Relaxed structures: Pnma MoO3(100) on Ibam SiSe2(010)

5 cells of MoO3(100) on 2 of SiSe2(010), with [012] along [101]; the film is strained by +0.8% and −3.0% in the plane and +1.0% along its normal. The learned potential PET-MAD placed the film on the substrate, for up to three pairs of terminations. DFT then relaxed up to 6 Å on each side of the interface, with the rest of the substrate held and the rest of the film rigid, and the same atoms of each slab alone.

The interface (30 Mo, 90 O, 32 Se and 16 Si atoms), relaxed in r2SCAN+rVV10:
168
Lattice="5.8508 6.0077 0 -5.8508 6.0077 0 0 0 53.76" pbc="T T F"
Se -0.002 4.267 6.982
Se -2.926 7.778 6.972
Se 2.925 7.778 6.972
Se -0.002 10.275 6.982
Si -1.464 3.014 8.202
Si 1.46 3.014 8.199
Si -1.464 9.022 8.202
Si 1.459 9.021 8.199
Se 0 1.739 9.402
Se -2.929 4.278 9.411
Se 2.922 4.278 9.411
Se 0 7.747 9.402
Se 0 4.725 11.865
Se -2.925 7.29 11.865
Se 2.925 7.29 11.865
Se 0 10.733 11.865
Si -4.388 6.008 13.062
Si -1.463 6.008 13.062
Si 1.463 6.008 13.062
Si 4.388 6.008 13.062
Se 0 1.283 14.258
Se -2.925 4.725 14.258
Se 2.925 4.725 14.258
Se 0 7.29 14.258
Se 0 4.287 16.686
Se -2.925 7.729 16.686
Se 2.925 7.729 16.686
Se 0 10.294 16.686
Si -1.463 3.004 17.883
Si 1.463 3.004 17.883
Si -1.463 9.012 17.883
Si 1.463 9.012 17.883
Se 0 1.721 19.079
Se -2.925 4.287 19.079
Se 2.925 4.287 19.079
Se 0 7.729 19.079
Se 0.011 4.731 21.494
Se -2.92 7.302 21.479
Se 2.932 7.281 21.498
Se 0.004 10.718 21.476
Si -4.385 6.007 22.667
Si -1.454 6.023 22.683
Si 1.472 6.004 22.706
Si 4.395 5.988 22.687
Se 0.004 1.235 23.9
Se 2.935 4.75 23.926
Se -2.919 4.769 23.89
Se 0.008 7.255 23.927
O -2.002 7.341 26.73
O -0.814 10.852 26.738
O 0.363 2.561 26.751
O -3.187 3.596 26.766
O 1.525 6.103 26.758
Mo 0.383 2.595 28.418
Mo -3.137 3.77 28.425
Mo 1.547 6.184 28.425
Mo -1.963 7.393 28.397
Mo -0.79 10.99 28.401
O -0.25 0.647 28.64
O -2.598 5.445 28.631
O 0.922 4.255 28.731
O 2.084 7.841 28.731
O -1.422 9.051 28.701
O -1.444 2.977 28.941
O 3.242 5.378 28.93
O -0.287 6.577 28.922
O -3.79 7.781 28.928
O 0.891 10.188 28.94
O 0.319 2.39 30.827
O -3.19 3.603 30.819
O 1.489 5.999 30.83
O -2.023 7.194 30.823
O -0.847 10.815 30.825
O 2.639 3.521 31.064
O -0.877 4.724 31.064
O -4.385 5.925 31.062
O 3.805 7.128 31.063
O 0.292 8.33 31.064
Mo -1.51 2.777 31.346
Mo 3.17 5.181 31.346
Mo -0.342 6.382 31.347
Mo -3.85 7.582 31.347
Mo 0.828 9.988 31.346
O -1.48 2.876 33.011
O 3.201 5.279 33.011
O -0.31 6.481 33.011
O -3.82 7.682 33.011
O 0.861 10.085 33.011
O -0.306 0.468 33.619
O 0.864 4.073 33.619
O -2.647 5.274 33.619
O 2.034 7.678 33.619
O -1.477 8.879 33.619
Mo -0.342 0.384 35.29
Mo 0.828 3.989 35.29
Mo -2.682 5.191 35.29
Mo 1.998 7.594 35.29
Mo -1.512 8.795 35.29
O 0.272 2.348 35.567
O -3.238 3.55 35.567
O 1.443 5.953 35.567
O -2.068 7.154 35.567
O -0.898 10.759 35.567
O 2.648 3.611 35.81
O -0.863 4.812 35.81
O -4.373 6.014 35.81
O 3.818 7.215 35.81
O 0.308 8.417 35.81
O -0.281 0.594 37.693
O 0.889 4.199 37.693
O -2.621 5.4 37.693
O 2.06 7.803 37.693
O -1.451 9.005 37.693
O -1.42 3.063 37.937
O 3.261 5.466 37.937
O -0.249 6.667 37.937
O -3.76 7.869 37.937
O 0.921 10.272 37.937
Mo 2.716 3.822 38.213
Mo -0.794 5.023 38.213
Mo -4.305 6.225 38.213
Mo 3.886 7.426 38.213
Mo 0.376 8.628 38.213
O 2.682 3.725 39.881
O -0.829 4.926 39.881
O -4.339 6.128 39.881
O 3.852 7.33 39.881
O 0.342 8.531 39.881
O 0.341 2.524 40.502
O -3.169 3.725 40.502
O 1.511 6.128 40.502
O -1.999 7.33 40.502
O -0.829 10.934 40.502
Mo 0.37 2.617 42.169
Mo -3.14 3.819 42.169
Mo 1.541 6.222 42.169
Mo -1.97 7.423 42.169
Mo -0.8 11.028 42.169
O -0.274 0.67 42.451
O 0.896 4.275 42.451
O -2.615 5.476 42.451
O 2.066 7.88 42.451
O -1.444 9.081 42.451
O -1.464 3.003 42.682
O 3.216 5.407 42.682
O -0.294 6.608 42.682
O -3.805 7.81 42.682
O 0.876 10.213 42.682
O 0.302 2.429 44.587
O -3.209 3.631 44.587
O 1.472 6.034 44.587
O -2.039 7.235 44.587
O -0.868 10.84 44.587
O 2.612 3.564 44.841
O -0.898 4.766 44.841
O -4.409 5.967 44.841
O 3.782 7.169 44.841
O 0.272 8.37 44.841
Mo -1.516 2.818 45.117
Mo 3.165 5.221 45.117
Mo -0.346 6.422 45.117
Mo -3.856 7.624 45.117
Mo 0.824 10.027 45.117
O -1.48 2.917 46.777
O 3.2 5.32 46.777
O -0.31 6.521 46.777
O -3.82 7.723 46.777
O 0.86 10.126 46.777

The strained slab of Pnma MoO3(100) alone (30 Mo and 90 O atoms), relaxed in r2SCAN+rVV10:
120
Lattice="5.8508 6.0077 0 -5.8508 6.0077 0 0 0 33.6" pbc="T T F"
O 0.355 2.495 6.842
O -3.156 3.697 6.842
O 1.525 6.1 6.842
O -1.986 7.302 6.842
O -0.816 10.906 6.841
Mo 0.385 2.59 8.503
Mo -3.125 3.792 8.503
Mo 1.556 6.194 8.502
Mo -1.955 7.396 8.503
Mo -0.785 11.001 8.502
O -0.253 0.647 8.784
O 0.917 4.252 8.784
O -2.593 5.454 8.785
O 2.087 7.857 8.784
O -1.423 9.058 8.784
O -1.448 2.974 9.023
O 3.233 5.377 9.023
O -0.278 6.578 9.023
O -3.788 7.78 9.023
O 0.892 10.183 9.023
O 0.319 2.397 10.926
O -3.191 3.599 10.926
O 1.49 6.002 10.926
O -2.021 7.203 10.926
O -0.851 10.808 10.926
O 2.634 3.525 11.16
O -0.876 4.726 11.16
O -4.386 5.928 11.16
O 3.805 7.129 11.16
O 0.294 8.331 11.16
Mo -1.51 2.777 11.443
Mo 3.171 5.18 11.443
Mo -0.34 6.382 11.443
Mo -3.85 7.583 11.443
Mo 0.831 9.986 11.443
O -1.478 2.876 13.108
O 3.203 5.279 13.108
O -0.308 6.481 13.108
O -3.818 7.682 13.108
O 0.863 10.085 13.108
O -0.304 0.468 13.716
O 0.866 4.073 13.716
O -2.645 5.274 13.716
O 2.036 7.678 13.716
O -1.475 8.879 13.716
Mo -0.34 0.384 15.388
Mo 0.83 3.989 15.388
Mo -2.68 5.191 15.388
Mo 2 7.594 15.388
Mo -1.51 8.795 15.388
O 0.274 2.348 15.665
O -3.236 3.55 15.665
O 1.445 5.953 15.665
O -2.066 7.154 15.665
O -0.896 10.759 15.665
O 2.65 3.611 15.908
O -0.86 4.812 15.908
O -4.371 6.014 15.908
O 3.82 7.216 15.908
O 0.31 8.417 15.908
O -0.279 0.594 17.79
O 0.891 4.199 17.79
O -2.619 5.4 17.79
O 2.062 7.803 17.79
O -1.449 9.005 17.79
O -1.418 3.063 18.034
O 3.263 5.466 18.034
O -0.247 6.667 18.034
O -3.758 7.869 18.034
O 0.923 10.272 18.034
Mo 2.718 3.822 18.31
Mo -0.792 5.023 18.31
Mo -4.303 6.225 18.31
Mo 3.888 7.426 18.31
Mo 0.378 8.628 18.31
O 2.684 3.725 19.979
O -0.827 4.926 19.979
O -4.337 6.128 19.979
O 3.854 7.33 19.979
O 0.344 8.531 19.979
O 0.343 2.524 20.6
O -3.167 3.725 20.6
O 1.513 6.128 20.6
O -1.997 7.33 20.6
O -0.827 10.934 20.6
Mo 0.372 2.617 22.267
Mo -3.138 3.819 22.267
Mo 1.543 6.222 22.267
Mo -1.968 7.423 22.267
Mo -0.798 11.028 22.267
O -0.272 0.67 22.548
O 0.898 4.275 22.548
O -2.613 5.477 22.548
O 2.068 7.88 22.548
O -1.442 9.081 22.548
O -1.462 3.004 22.78
O 3.218 5.407 22.78
O -0.292 6.608 22.78
O -3.803 7.81 22.78
O 0.878 10.213 22.78
O 0.304 2.429 24.685
O -3.207 3.631 24.685
O 1.474 6.034 24.685
O -2.037 7.235 24.685
O -0.866 10.84 24.685
O 2.614 3.564 24.938
O -0.896 4.766 24.938
O -4.407 5.967 24.938
O 3.784 7.169 24.938
O 0.274 8.37 24.938
Mo -1.514 2.818 25.214
Mo 3.167 5.221 25.214
Mo -0.344 6.423 25.214
Mo -3.854 7.624 25.214
Mo 0.826 10.027 25.214
O -1.478 2.917 26.875
O 3.203 5.32 26.875
O -0.308 6.521 26.875
O -3.818 7.723 26.875
O 0.862 10.126 26.875
